Relaxed crystal structures

CoFeO(PO4) (Imma), relaxed in r2SCAN:
{"group": "Imma", "cell": {"a": 5.341, "b": 5.355, "c": 12.302}, "sites": [["Co", "4b", 0, 0, 0.5], ["Fe", "4c", 0.25, 0.25, 0.25], ["P", "4e", 0, 0.25, 0.8789], ["O", "4e", 0, 0.25, 0.3708], ["O", "8i", 0.2401, 0.25, 0.9462], ["O", "8h", 0, 0.4892, 0.8092]]}

CoMnP2O7 (C2), relaxed in r2SCAN:
{"group": "C2", "cell": {"a": 6.559, "b": 8.404, "c": 4.519, "beta": 102.5}, "sites": [["Mn", "2b", 0, 0.309, 0.5], ["Co", "2b", 0, 0.6901, 0.5], ["P", "4c", 0.2166, 0.0075, 0.9087], ["O", "2a", 0, 0.0406, 0], ["O", "4c", 0.374, 0.002, 0.2104], ["O", "4c", 0.2408, 0.152, 0.7134], ["O", "4c", 0.2099, 0.8524, 0.7346]]}

Ni4CoO4(PO4) (I-4m2), relaxed in r2SCAN:
{"group": "I-4m2", "cell": {"a": 5.78, "c": 8.091}, "sites": [["P", "2a", 0, 0, 0], ["Co", "2d", 0, 0.5, 0.75], ["Ni", "8i", 0.2444, 0, 0.6224], ["O", "8i", 0.7637, 0, 0.3796], ["O", "8i", 0.2221, 0, 0.8894]]}

Co5O4(PO4) (I-4m2), relaxed in r2SCAN:
{"group": "I-4m2", "cell": {"a": 5.853, "c": 8.146}, "sites": [["P", "2a", 0, 0, 0], ["Co", "2d", 0, 0.5, 0.75], ["Co", "8i", 0.2441, 0, 0.6232], ["O", "8i", 0.7578, 0, 0.3823], ["O", "8i", 0.2175, 0, 0.8886]]}

ZnNi3CoO4(PO4) (Cm), relaxed in r2SCAN:
{"group": "Cm", "cell": {"a": 10.012, "b": 5.797, "c": 5.822, "beta": 125.78}, "sites": [["P", "2a", 0, 0, 0], ["Co", "2a", 0.2509, 0, 0.7534], ["Zn", "2a", 0.6213, 0, 0.3807], ["Ni", "2a", 0.6211, 0, 0.8661], ["Ni", "4b", 0.3767, 0.244, 0.379], ["O", "2a", 0.3775, 0, 0.617], ["O", "2a", 0.374, 0, 0.143], ["O", "4b", 0.6175, 0.24, 0.6254], ["O", "2a", 0.8893, 0, 0.6683], ["O", "2a", 0.8899, 0, 0.1098], ["O", "4b", 0.1102, 0.2218, 0.1104]]}

CoMn4O4(PO4) (I-4m2), relaxed in r2SCAN:
{"group": "I-4m2", "cell": {"a": 6.008, "c": 8.409}, "sites": [["P", "2a", 0, 0, 0], ["Co", "2d", 0, 0.5, 0.75], ["Mn", "8i", 0.2417, 0, 0.6211], ["O", "8i", 0.7586, 0, 0.3773], ["O", "8i", 0.2135, 0, 0.8931]]}

NiCoO(PO4) (Imma), relaxed in r2SCAN:
{"group": "Imma", "cell": {"a": 5.269, "b": 5.205, "c": 11.955}, "sites": [["Ni", "4b", 0, 0, 0.5], ["Co", "4c", 0.25, 0.25, 0.25], ["P", "4e", 0, 0.25, 0.8747], ["O", "4e", 0, 0.25, 0.3686], ["O", "8i", 0.2437, 0.25, 0.9408], ["O", "8h", 0, 0.5019, 0.8038]]}
